Relaxed structures from a DFT study of the reaction AsH2* → AsH* + H* (decomposition of an adsorbed fragment; the group's H moves to a surface Si atom that is bonded to its site, and its As atom bonds to a surface Si atom that is bonded to its site) at neighbouring atoms of two dimers in one row (Si-AsH2 and Si-H) on otherwise clean Si(001)-2×1

They can include metastable forms and reference structures, such as a clean host or a free molecule. Learned potentials proposed many of the starting structures, and made any amorphous part.

A slab (AsH35Si112), relaxed in r2SCAN+rVV10 with the first 64 atoms held:
148
Lattice="15.3748 0 0 0 15.3748 0 0 0 25" pbc="T T F"
H 1.922 0.789 6
H 5.766 0.789 6
H 9.609 0.789 6
H 13.453 0.789 6
H 1.922 3.055 6
H 5.766 3.055 6
H 9.609 3.055 6
H 13.453 3.055 6
H 1.922 4.633 6
H 5.766 4.633 6
H 9.609 4.633 6
H 13.453 4.633 6
H 1.922 6.899 6
H 5.766 6.899 6
H 9.609 6.899 6
H 13.453 6.899 6
H 1.922 8.476 6
H 5.766 8.476 6
H 9.609 8.476 6
H 13.453 8.476 6
H 1.922 10.742 6
H 5.766 10.742 6
H 9.609 10.742 6
H 13.453 10.742 6
H 1.922 12.32 6
H 5.766 12.32 6
H 9.609 12.32 6
H 13.453 12.32 6
H 1.922 14.586 6
H 5.766 14.586 6
H 9.609 14.586 6
H 13.453 14.586 6
Si 1.922 1.922 6.968
Si 5.766 1.922 6.968
Si 9.609 1.922 6.968
Si 13.453 1.922 6.968
Si 1.922 5.766 6.968
Si 5.766 5.766 6.968
Si 9.609 5.766 6.968
Si 13.453 5.766 6.968
Si 1.922 9.609 6.968
Si 5.766 9.609 6.968
Si 9.609 9.609 6.968
Si 13.453 9.609 6.968
Si 1.922 13.453 6.968
Si 5.766 13.453 6.968
Si 9.609 13.453 6.968
Si 13.453 13.453 6.968
Si 0 1.922 8.327
Si 3.844 1.922 8.327
Si 7.687 1.922 8.327
Si 11.531 1.922 8.327
Si 0 5.766 8.327
Si 3.844 5.766 8.327
Si 7.687 5.766 8.327
Si 11.531 5.766 8.327
Si 0 9.609 8.327
Si 3.844 9.609 8.327
Si 7.687 9.609 8.327
Si 11.531 9.609 8.327
Si 0 13.453 8.327
Si 3.844 13.453 8.327
Si 7.687 13.453 8.327
Si 11.531 13.453 8.327
Si 3.864 -0.001 9.689
Si 7.627 -0.001 9.686
Si 11.542 0.002 9.689
Si 15.31 0.001 9.682
Si 3.899 3.841 9.675
Si 7.663 3.845 9.68
Si 11.587 3.844 9.683
Si 15.357 3.842 9.68
Si 3.862 7.688 9.683
Si 7.631 7.69 9.682
Si 11.552 7.689 9.681
Si 15.314 7.688 9.679
Si 3.91 11.533 9.678
Si 7.682 11.525 9.699
Si 11.59 11.528 9.689
Si 15.363 11.533 9.684
Si 1.89 -0.001 10.94
Si 1.949 3.842 10.938
Si 9.629 3.839 10.941
Si 1.893 7.688 10.938
Si 9.59 7.708 10.942
Si 1.958 11.535 10.938
Si 9.651 11.52 10.979
Si 9.577 15.361 10.953
Si 13.423 0.001 11.139
Si 5.781 3.831 11.127
Si 13.481 3.837 11.133
Si 5.741 7.695 11.136
Si 13.429 7.694 11.136
Si 5.79 11.541 11.138
Si 13.486 11.543 11.135
Si 5.741 15.366 11.148
Si 9.614 5.78 12.242
Si 1.917 1.921 12.266
Si 9.603 1.922 12.274
Si 1.917 5.765 12.262
Si 1.926 9.611 12.262
Si 9.605 9.583 12.322
Si 1.924 13.454 12.272
Si 9.59 13.451 12.29
Si 5.76 1.92 12.548
Si 5.731 5.756 12.515
Si 13.467 5.763 12.526
Si 5.758 9.619 12.542
Si 13.471 9.621 12.537
Si 13.449 1.922 12.55
Si 5.787 13.45 12.568
Si 13.446 13.459 12.55
Si 7.763 5.791 13.734
Si 0.102 1.814 13.803
Si 7.78 1.791 13.814
Si 3.732 2.028 13.799
Si 11.418 2.023 13.8
Si 3.727 5.655 13.8
Si 11.438 5.666 13.759
Si 0.105 5.871 13.799
Si 0.115 9.508 13.795
Si 7.777 9.65 13.791
Si 3.737 9.722 13.801
Si 11.479 9.767 13.832
Si 3.747 13.346 13.802
Si 11.421 13.357 13.805
Si 7.82 13.482 13.815
Si 0.101 13.563 13.802
Si 0.99 3.842 14.536
Si 8.693 3.804 14.527
Si 2.847 7.691 14.526
Si 0.992 11.538 14.537
Si 2.853 15.371 14.535
Si 10.523 15.369 14.531
Si 10.729 7.724 14.555
Si 8.383 7.699 14.964
Si 8.446 11.548 15.022
Si 10.912 3.86 15.235
Si 8.303 15.34 15.235
Si 0.628 0 15.26
Si 3.214 3.841 15.262
Si 0.623 7.69 15.253
Si 3.215 11.535 15.261
Si 10.877 11.56 15.259
H 7.815 11.53 16.376
H 6.361 7.473 16.943
As 7.819 7.758 17.277
H 8.114 6.276 17.446

A slab (AsH35Si112), relaxed in r2SCAN+rVV10 with the first 64 atoms held:
148
Lattice="15.3748 0 0 0 15.3748 0 0 0 25" pbc="T T F"
H 1.922 0.789 6
H 5.766 0.789 6
H 9.609 0.789 6
H 13.453 0.789 6
H 1.922 3.055 6
H 5.766 3.055 6
H 9.609 3.055 6
H 13.453 3.055 6
H 1.922 4.633 6
H 5.766 4.633 6
H 9.609 4.633 6
H 13.453 4.633 6
H 1.922 6.899 6
H 5.766 6.899 6
H 9.609 6.899 6
H 13.453 6.899 6
H 1.922 8.476 6
H 5.766 8.476 6
H 9.609 8.476 6
H 13.453 8.476 6
H 1.922 10.742 6
H 5.766 10.742 6
H 9.609 10.742 6
H 13.453 10.742 6
H 1.922 12.32 6
H 5.766 12.32 6
H 9.609 12.32 6
H 13.453 12.32 6
H 1.922 14.586 6
H 5.766 14.586 6
H 9.609 14.586 6
H 13.453 14.586 6
Si 1.922 1.922 6.968
Si 5.766 1.922 6.968
Si 9.609 1.922 6.968
Si 13.453 1.922 6.968
Si 1.922 5.766 6.968
Si 5.766 5.766 6.968
Si 9.609 5.766 6.968
Si 13.453 5.766 6.968
Si 1.922 9.609 6.968
Si 5.766 9.609 6.968
Si 9.609 9.609 6.968
Si 13.453 9.609 6.968
Si 1.922 13.453 6.968
Si 5.766 13.453 6.968
Si 9.609 13.453 6.968
Si 13.453 13.453 6.968
Si 0 1.922 8.327
Si 3.844 1.922 8.327
Si 7.687 1.922 8.327
Si 11.531 1.922 8.327
Si 0 5.766 8.327
Si 3.844 5.766 8.327
Si 7.687 5.766 8.327
Si 11.531 5.766 8.327
Si 0 9.609 8.327
Si 3.844 9.609 8.327
Si 7.687 9.609 8.327
Si 11.531 9.609 8.327
Si 0 13.453 8.327
Si 3.844 13.453 8.327
Si 7.687 13.453 8.327
Si 11.531 13.453 8.327
Si 3.864 0 9.686
Si 7.628 -0.001 9.685
Si 11.543 0.001 9.687
Si 15.315 0.002 9.678
Si 3.901 3.841 9.677
Si 7.669 3.842 9.684
Si 11.587 3.844 9.687
Si 15.353 3.843 9.686
Si 3.864 7.687 9.684
Si 7.64 7.69 9.688
Si 11.554 7.689 9.683
Si 15.317 7.686 9.679
Si 3.905 11.533 9.678
Si 7.668 11.531 9.684
Si 11.582 11.529 9.687
Si 15.357 11.531 9.684
Si 1.893 0.001 10.939
Si 1.95 3.844 10.939
Si 1.895 7.686 10.939
Si 1.953 11.532 10.939
Si 9.632 3.848 10.951
Si 9.599 7.704 10.955
Si 9.629 11.524 10.955
Si 9.58 15.37 10.954
Si 13.429 0.008 11.131
Si 5.786 3.833 11.129
Si 13.476 3.846 11.145
Si 5.744 7.688 11.135
Si 13.434 7.681 11.136
Si 5.786 11.537 11.135
Si 13.476 11.53 11.135
Si 5.74 15.371 11.145
Si 1.919 1.923 12.266
Si 9.606 1.923 12.279
Si 1.921 5.765 12.268
Si 9.639 5.777 12.262
Si 1.926 9.609 12.264
Si 9.61 9.614 12.294
Si 9.574 13.445 12.271
Si 1.925 13.454 12.266
Si 5.748 5.755 12.525
Si 5.76 9.613 12.537
Si 13.471 9.606 12.536
Si 13.472 13.46 12.528
Si 5.764 1.92 12.552
Si 13.452 1.921 12.552
Si 13.449 5.765 12.555
Si 5.774 13.453 12.556
Si 7.785 5.794 13.743
Si 0.106 1.816 13.805
Si 7.786 1.802 13.818
Si 3.735 2.03 13.802
Si 11.425 2.026 13.813
Si 3.737 5.653 13.802
Si 11.415 5.698 13.799
Si 0.105 5.871 13.802
Si 0.114 9.498 13.799
Si 7.788 9.608 13.774
Si 11.45 9.61 13.782
Si 3.74 9.719 13.797
Si 3.742 13.347 13.799
Si 11.439 13.422 13.758
Si 7.804 13.505 13.805
Si 0.111 13.563 13.802
Si 2.852 -0.001 14.535
Si 10.496 0.023 14.542
Si 0.992 3.844 14.539
Si 8.715 3.809 14.534
Si 2.861 7.687 14.532
Si 0.992 11.531 14.532
Si 10.805 7.668 14.912
Si 10.765 11.525 14.947
Si 8.414 7.687 14.994
Si 8.366 11.543 14.988
Si 10.927 3.858 15.235
Si 8.281 15.346 15.247
Si 0.629 0.001 15.264
Si 3.217 3.842 15.265
Si 0.638 7.685 15.258
Si 3.216 11.533 15.256
H 7.862 11.53 16.391
H 6.175 7.412 16.767
As 7.585 7.762 17.226
H 7.922 6.297 17.457

A slab (AsH35Si112), relaxed in r2SCAN+rVV10 with the first 64 atoms held:
148
Lattice="15.3748 0 0 0 15.3748 0 0 0 25" pbc="T T F"
H 1.922 0.789 6
H 5.766 0.789 6
H 9.609 0.789 6
H 13.453 0.789 6
H 1.922 3.055 6
H 5.766 3.055 6
H 9.609 3.055 6
H 13.453 3.055 6
H 1.922 4.633 6
H 5.766 4.633 6
H 9.609 4.633 6
H 13.453 4.633 6
H 1.922 6.899 6
H 5.766 6.899 6
H 9.609 6.899 6
H 13.453 6.899 6
H 1.922 8.476 6
H 5.766 8.476 6
H 9.609 8.476 6
H 13.453 8.476 6
H 1.922 10.742 6
H 5.766 10.742 6
H 9.609 10.742 6
H 13.453 10.742 6
H 1.922 12.32 6
H 5.766 12.32 6
H 9.609 12.32 6
H 13.453 12.32 6
H 1.922 14.586 6
H 5.766 14.586 6
H 9.609 14.586 6
H 13.453 14.586 6
Si 1.922 1.922 6.968
Si 5.766 1.922 6.968
Si 9.609 1.922 6.968
Si 13.453 1.922 6.968
Si 1.922 5.766 6.968
Si 5.766 5.766 6.968
Si 9.609 5.766 6.968
Si 13.453 5.766 6.968
Si 1.922 9.609 6.968
Si 5.766 9.609 6.968
Si 9.609 9.609 6.968
Si 13.453 9.609 6.968
Si 1.922 13.453 6.968
Si 5.766 13.453 6.968
Si 9.609 13.453 6.968
Si 13.453 13.453 6.968
Si 0 1.922 8.327
Si 3.844 1.922 8.327
Si 7.687 1.922 8.327
Si 11.531 1.922 8.327
Si 0 5.766 8.327
Si 3.844 5.766 8.327
Si 7.687 5.766 8.327
Si 11.531 5.766 8.327
Si 0 9.609 8.327
Si 3.844 9.609 8.327
Si 7.687 9.609 8.327
Si 11.531 9.609 8.327
Si 0 13.453 8.327
Si 3.844 13.453 8.327
Si 7.687 13.453 8.327
Si 11.531 13.453 8.327
Si 3.864 -0.001 9.688
Si 7.628 -0.001 9.686
Si 11.543 0.002 9.689
Si 15.31 0.001 9.682
Si 3.899 3.841 9.674
Si 7.665 3.845 9.681
Si 11.589 3.845 9.683
Si 15.356 3.842 9.681
Si 3.86 7.688 9.682
Si 7.629 7.69 9.681
Si 11.552 7.689 9.682
Si 15.314 7.689 9.679
Si 3.909 11.533 9.677
Si 7.682 11.524 9.699
Si 11.591 11.527 9.689
Si 15.363 11.533 9.684
Si 1.949 3.841 10.937
Si 9.63 3.836 10.942
Si 1.893 7.689 10.938
Si 9.587 7.704 10.938
Si 1.958 11.535 10.939
Si 1.891 15.373 10.939
Si 9.652 11.519 10.979
Si 9.579 15.362 10.954
Si 13.423 0.002 11.141
Si 5.781 3.831 11.125
Si 13.481 3.838 11.135
Si 5.738 7.696 11.134
Si 13.43 7.694 11.136
Si 5.788 11.541 11.136
Si 13.487 11.543 11.136
Si 5.741 15.365 11.147
Si 9.611 5.778 12.241
Si 1.92 1.921 12.264
Si 9.603 1.921 12.277
Si 1.918 5.765 12.261
Si 1.925 9.612 12.262
Si 9.604 9.579 12.318
Si 9.59 13.45 12.288
Si 1.925 13.454 12.273
Si 5.759 1.92 12.547
Si 5.728 5.756 12.512
Si 13.467 5.764 12.529
Si 5.753 9.62 12.539
Si 13.472 9.622 12.537
Si 13.448 1.923 12.553
Si 5.785 13.45 12.566
Si 13.448 13.46 12.551
Si 7.758 5.789 13.732
Si 0.105 1.813 13.801
Si 7.777 1.792 13.813
Si 3.733 2.027 13.8
Si 11.418 2.03 13.806
Si 3.727 5.654 13.801
Si 11.435 5.668 13.76
Si 0.108 5.872 13.798
Si 0.115 9.51 13.797
Si 3.735 9.724 13.802
Si 7.772 9.651 13.784
Si 11.478 9.772 13.829
Si 3.746 13.345 13.803
Si 11.421 13.363 13.803
Si 7.818 13.484 13.812
Si 0.103 13.565 13.802
Si 10.519 0 14.532
Si 0.991 3.842 14.534
Si 8.685 3.806 14.531
Si 2.853 7.692 14.528
Si 10.719 7.73 14.542
Si 0.992 11.54 14.539
Si 2.853 15.37 14.536
Si 8.375 7.7 14.958
Si 8.439 11.548 15.017
Si 10.904 3.866 15.24
Si 8.3 15.341 15.233
Si 0.629 0.002 15.263
Si 3.215 3.841 15.264
Si 0.629 7.69 15.253
Si 3.215 11.535 15.264
Si 10.87 11.564 15.252
H 7.806 11.526 16.37
H 6.35 7.526 16.946
As 7.817 7.763 17.273
H 8.067 6.272 17.434

A slab (AsH37Si112), relaxed in r2SCAN+rVV10 with the first 64 atoms held:
150
Lattice="15.3748 0 0 0 15.3748 0 0 0 25" pbc="T T F"
H 1.922 0.789 6
H 5.766 0.789 6
H 9.609 0.789 6
H 13.453 0.789 6
H 1.922 3.055 6
H 5.766 3.055 6
H 9.609 3.055 6
H 13.453 3.055 6
H 1.922 4.633 6
H 5.766 4.633 6
H 9.609 4.633 6
H 13.453 4.633 6
H 1.922 6.899 6
H 5.766 6.899 6
H 9.609 6.899 6
H 13.453 6.899 6
H 1.922 8.476 6
H 5.766 8.476 6
H 9.609 8.476 6
H 13.453 8.476 6
H 1.922 10.742 6
H 5.766 10.742 6
H 9.609 10.742 6
H 13.453 10.742 6
H 1.922 12.32 6
H 5.766 12.32 6
H 9.609 12.32 6
H 13.453 12.32 6
H 1.922 14.586 6
H 5.766 14.586 6
H 9.609 14.586 6
H 13.453 14.586 6
Si 1.922 1.922 6.968
Si 5.766 1.922 6.968
Si 9.609 1.922 6.968
Si 13.453 1.922 6.968
Si 1.922 5.766 6.968
Si 5.766 5.766 6.968
Si 9.609 5.766 6.968
Si 13.453 5.766 6.968
Si 1.922 9.609 6.968
Si 5.766 9.609 6.968
Si 9.609 9.609 6.968
Si 13.453 9.609 6.968
Si 1.922 13.453 6.968
Si 5.766 13.453 6.968
Si 9.609 13.453 6.968
Si 13.453 13.453 6.968
Si 0 1.922 8.327
Si 3.844 1.922 8.327
Si 7.687 1.922 8.327
Si 11.531 1.922 8.327
Si 0 5.766 8.327
Si 3.844 5.766 8.327
Si 7.687 5.766 8.327
Si 11.531 5.766 8.327
Si 0 9.609 8.327
Si 3.844 9.609 8.327
Si 7.687 9.609 8.327
Si 11.531 9.609 8.327
Si 0 13.453 8.327
Si 3.844 13.453 8.327
Si 7.687 13.453 8.327
Si 11.531 13.453 8.327
Si 3.864 0 9.687
Si 7.631 -0.001 9.687
Si 11.546 0.001 9.687
Si 15.315 0.002 9.681
Si 3.903 3.842 9.678
Si 7.674 3.842 9.686
Si 11.589 3.844 9.687
Si 15.352 3.844 9.689
Si 3.863 7.688 9.684
Si 7.636 7.689 9.684
Si 11.556 7.688 9.681
Si 15.315 7.686 9.68
Si 3.903 11.532 9.678
Si 7.664 11.531 9.681
Si 11.585 11.529 9.684
Si 15.356 11.531 9.686
Si 1.893 0.001 10.942
Si 1.95 3.844 10.938
Si 1.893 7.687 10.938
Si 9.595 7.696 10.942
Si 1.951 11.532 10.941
Si 9.626 11.521 10.941
Si 9.636 3.846 10.955
Si 9.584 15.37 10.957
Si 13.428 0.009 11.136
Si 5.789 3.836 11.131
Si 5.744 7.69 11.134
Si 13.433 7.682 11.138
Si 5.785 11.536 11.134
Si 13.474 11.529 11.139
Si 5.742 15.371 11.146
Si 13.474 3.848 11.151
Si 1.923 1.924 12.267
Si 9.607 1.921 12.288
Si 1.923 5.765 12.266
Si 9.643 5.776 12.259
Si 1.922 9.608 12.266
Si 9.612 9.609 12.266
Si 9.577 13.438 12.262
Si 1.926 13.454 12.27
Si 5.751 5.759 12.526
Si 5.762 9.612 12.537
Si 13.457 9.605 12.543
Si 13.464 13.461 12.534
Si 5.764 1.922 12.551
Si 13.448 1.923 12.56
Si 13.442 5.768 12.562
Si 5.775 13.451 12.555
Si 7.79 5.8 13.742
Si 0.108 1.82 13.803
Si 7.783 1.808 13.821
Si 3.737 2.031 13.804
Si 11.424 2.036 13.831
Si 3.738 5.655 13.801
Si 11.403 5.717 13.808
Si 0.107 5.876 13.799
Si 0.107 9.498 13.8
Si 7.801 9.607 13.761
Si 11.417 9.609 13.771
Si 3.74 9.719 13.797
Si 3.746 13.348 13.803
Si 11.423 13.42 13.757
Si 7.809 13.499 13.801
Si 0.108 13.561 13.802
Si 2.859 0 14.539
Si 10.484 0.03 14.546
Si 0.996 3.849 14.537
Si 8.708 3.815 14.545
Si 2.858 7.689 14.531
Si 0.989 11.529 14.533
Si 8.418 7.691 14.996
Si 10.824 7.678 14.988
Si 8.375 11.538 14.986
Si 10.78 11.522 14.998
Si 10.919 3.874 15.246
Si 8.269 15.344 15.243
Si 0.633 0.003 15.256
Si 3.221 3.845 15.268
Si 0.636 7.686 15.262
Si 3.213 11.531 15.256
H 11.333 7.699 16.392
H 7.853 11.518 16.385
H 11.337 11.544 16.382
H 6.137 7.45 16.708
As 7.536 7.785 17.208
H 7.846 6.318 17.462

A slab (AsH35Si112), relaxed in r2SCAN+rVV10 with the first 64 atoms held:
148
Lattice="15.3748 0 0 0 15.3748 0 0 0 25" pbc="T T F"
H 1.922 0.789 6
H 5.766 0.789 6
H 9.609 0.789 6
H 13.453 0.789 6
H 1.922 3.055 6
H 5.766 3.055 6
H 9.609 3.055 6
H 13.453 3.055 6
H 1.922 4.633 6
H 5.766 4.633 6
H 9.609 4.633 6
H 13.453 4.633 6
H 1.922 6.899 6
H 5.766 6.899 6
H 9.609 6.899 6
H 13.453 6.899 6
H 1.922 8.476 6
H 5.766 8.476 6
H 9.609 8.476 6
H 13.453 8.476 6
H 1.922 10.742 6
H 5.766 10.742 6
H 9.609 10.742 6
H 13.453 10.742 6
H 1.922 12.32 6
H 5.766 12.32 6
H 9.609 12.32 6
H 13.453 12.32 6
H 1.922 14.586 6
H 5.766 14.586 6
H 9.609 14.586 6
H 13.453 14.586 6
Si 1.922 1.922 6.968
Si 5.766 1.922 6.968
Si 9.609 1.922 6.968
Si 13.453 1.922 6.968
Si 1.922 5.766 6.968
Si 5.766 5.766 6.968
Si 9.609 5.766 6.968
Si 13.453 5.766 6.968
Si 1.922 9.609 6.968
Si 5.766 9.609 6.968
Si 9.609 9.609 6.968
Si 13.453 9.609 6.968
Si 1.922 13.453 6.968
Si 5.766 13.453 6.968
Si 9.609 13.453 6.968
Si 13.453 13.453 6.968
Si 0 1.922 8.327
Si 3.844 1.922 8.327
Si 7.687 1.922 8.327
Si 11.531 1.922 8.327
Si 0 5.766 8.327
Si 3.844 5.766 8.327
Si 7.687 5.766 8.327
Si 11.531 5.766 8.327
Si 0 9.609 8.327
Si 3.844 9.609 8.327
Si 7.687 9.609 8.327
Si 11.531 9.609 8.327
Si 0 13.453 8.327
Si 3.844 13.453 8.327
Si 7.687 13.453 8.327
Si 11.531 13.453 8.327
Si 3.864 0 9.686
Si 7.628 -0.001 9.685
Si 11.544 0.001 9.687
Si 15.315 0.002 9.678
Si 3.901 3.841 9.677
Si 7.67 3.843 9.684
Si 11.587 3.844 9.687
Si 15.353 3.843 9.687
Si 3.863 7.687 9.683
Si 7.639 7.69 9.688
Si 11.555 7.688 9.683
Si 15.317 7.686 9.679
Si 3.904 11.532 9.678
Si 7.667 11.531 9.685
Si 11.583 11.529 9.686
Si 15.357 11.531 9.684
Si 1.892 0.001 10.939
Si 1.95 3.843 10.939
Si 1.895 7.687 10.939
Si 1.952 11.532 10.939
Si 9.632 3.848 10.952
Si 9.599 7.702 10.953
Si 9.629 11.527 10.953
Si 9.581 15.372 10.954
Si 13.429 0.009 11.131
Si 5.786 3.833 11.129
Si 13.475 3.845 11.146
Si 5.744 7.689 11.134
Si 13.434 7.68 11.136
Si 5.785 11.537 11.135
Si 13.476 11.53 11.136
Si 5.74 15.371 11.145
Si 1.921 1.922 12.267
Si 9.604 1.924 12.28
Si 1.921 5.765 12.267
Si 9.638 5.778 12.263
Si 1.925 9.609 12.265
Si 9.609 9.615 12.288
Si 9.573 13.447 12.272
Si 1.924 13.454 12.267
Si 5.747 5.755 12.524
Si 5.757 9.612 12.536
Si 13.471 9.605 12.537
Si 13.473 13.46 12.528
Si 5.764 1.921 12.552
Si 13.451 1.92 12.554
Si 13.448 5.765 12.556
Si 5.772 13.453 12.556
Si 7.783 5.796 13.743
Si 0.107 1.812 13.804
Si 7.785 1.803 13.819
Si 3.736 2.028 13.803
Si 11.423 2.027 13.812
Si 3.737 5.654 13.802
Si 11.414 5.696 13.8
Si 0.106 5.871 13.8
Si 0.114 9.497 13.801
Si 7.788 9.609 13.77
Si 11.447 9.608 13.78
Si 3.739 9.719 13.799
Si 3.74 13.347 13.8
Si 11.44 13.423 13.758
Si 7.802 13.508 13.806
Si 0.111 13.563 13.803
Si 2.853 -0.001 14.538
Si 10.493 0.023 14.542
Si 0.992 3.842 14.536
Si 8.71 3.81 14.538
Si 2.86 7.687 14.533
Si 0.989 11.529 14.535
Si 10.802 7.668 14.911
Si 10.761 11.526 14.941
Si 8.41 7.689 14.993
Si 8.362 11.544 14.985
Si 10.923 3.858 15.236
Si 8.278 15.347 15.25
Si 0.629 0 15.266
Si 3.217 3.842 15.265
Si 0.636 7.683 15.26
Si 3.213 11.533 15.257
H 7.857 11.527 16.389
H 6.144 7.469 16.722
As 7.552 7.78 17.214
H 7.842 6.307 17.452

A slab (AsH37Si112), relaxed in r2SCAN+rVV10 with the first 64 atoms held:
150
Lattice="15.3748 0 0 0 15.3748 0 0 0 25" pbc="T T F"
H 1.922 0.789 6
H 5.766 0.789 6
H 9.609 0.789 6
H 13.453 0.789 6
H 1.922 3.055 6
H 5.766 3.055 6
H 9.609 3.055 6
H 13.453 3.055 6
H 1.922 4.633 6
H 5.766 4.633 6
H 9.609 4.633 6
H 13.453 4.633 6
H 1.922 6.899 6
H 5.766 6.899 6
H 9.609 6.899 6
H 13.453 6.899 6
H 1.922 8.476 6
H 5.766 8.476 6
H 9.609 8.476 6
H 13.453 8.476 6
H 1.922 10.742 6
H 5.766 10.742 6
H 9.609 10.742 6
H 13.453 10.742 6
H 1.922 12.32 6
H 5.766 12.32 6
H 9.609 12.32 6
H 13.453 12.32 6
H 1.922 14.586 6
H 5.766 14.586 6
H 9.609 14.586 6
H 13.453 14.586 6
Si 1.922 1.922 6.968
Si 5.766 1.922 6.968
Si 9.609 1.922 6.968
Si 13.453 1.922 6.968
Si 1.922 5.766 6.968
Si 5.766 5.766 6.968
Si 9.609 5.766 6.968
Si 13.453 5.766 6.968
Si 1.922 9.609 6.968
Si 5.766 9.609 6.968
Si 9.609 9.609 6.968
Si 13.453 9.609 6.968
Si 1.922 13.453 6.968
Si 5.766 13.453 6.968
Si 9.609 13.453 6.968
Si 13.453 13.453 6.968
Si 0 1.922 8.327
Si 3.844 1.922 8.327
Si 7.687 1.922 8.327
Si 11.531 1.922 8.327
Si 0 5.766 8.327
Si 3.844 5.766 8.327
Si 7.687 5.766 8.327
Si 11.531 5.766 8.327
Si 0 9.609 8.327
Si 3.844 9.609 8.327
Si 7.687 9.609 8.327
Si 11.531 9.609 8.327
Si 0 13.453 8.327
Si 3.844 13.453 8.327
Si 7.687 13.453 8.327
Si 11.531 13.453 8.327
Si 3.865 0 9.687
Si 7.63 -0.001 9.687
Si 11.546 0.001 9.687
Si 15.314 0.002 9.68
Si 3.899 3.839 9.673
Si 7.683 3.845 9.693
Si 11.579 3.847 9.695
Si 15.357 3.84 9.682
Si 3.862 7.687 9.683
Si 7.634 7.69 9.684
Si 11.557 7.688 9.681
Si 15.316 7.686 9.677
Si 3.899 11.535 9.672
Si 7.673 11.528 9.687
Si 11.574 11.526 9.692
Si 15.36 11.534 9.679
Si 1.893 0 10.939
Si 1.951 3.843 10.938
Si 1.893 7.687 10.938
Si 9.594 7.697 10.942
Si 1.951 11.534 10.939
Si 9.636 3.875 10.993
Si 9.625 11.494 10.979
Si 9.584 15.371 10.957
Si 13.428 0.008 11.135
Si 5.784 3.825 11.117
Si 13.481 3.837 11.133
Si 5.741 7.689 11.133
Si 13.437 7.683 11.134
Si 5.779 11.548 11.119
Si 13.481 11.54 11.122
Si 5.742 15.371 11.147
Si 1.923 1.922 12.265
Si 9.606 1.924 12.292
Si 1.92 5.765 12.265
Si 9.638 5.823 12.313
Si 1.921 9.61 12.263
Si 9.609 9.565 12.32
Si 9.577 13.437 12.264
Si 1.926 13.455 12.268
Si 5.741 5.74 12.505
Si 13.457 5.75 12.535
Si 5.748 9.632 12.512
Si 13.471 9.624 12.517
Si 13.465 13.46 12.531
Si 5.764 1.92 12.552
Si 13.452 1.922 12.556
Si 5.775 13.451 12.555
Si 0.109 1.816 13.802
Si 7.783 1.801 13.826
Si 3.736 2.028 13.803
Si 11.428 2.03 13.828
Si 3.739 5.651 13.793
Si 11.446 5.721 13.807
Si 7.754 5.794 13.753
Si 0.103 5.871 13.795
Si 0.105 9.501 13.794
Si 7.757 9.617 13.77
Si 11.46 9.614 13.773
Si 3.74 9.724 13.79
Si 3.744 13.348 13.803
Si 11.425 13.418 13.756
Si 7.811 13.5 13.804
Si 0.109 13.562 13.8
Si 10.485 0.026 14.547
Si 0.994 3.846 14.533
Si 2.866 7.688 14.517
Si 0.991 11.529 14.529
Si 2.856 15.373 14.54
Si 8.698 3.809 14.553
Si 8.375 11.54 14.992
Si 10.784 11.521 15.001
Si 7.823 7.698 15.125
Si 11.434 7.681 15.106
Si 10.913 3.877 15.222
Si 0.642 7.686 15.249
Si 0.629 0.001 15.261
Si 3.218 3.844 15.262
Si 3.214 11.531 15.256
Si 8.271 15.341 15.25
H 6.585 7.674 15.963
H 12.661 7.699 15.961
H 7.864 11.525 16.394
H 11.334 11.552 16.387
As 9.633 7.857 16.652
H 9.637 6.364 16.963
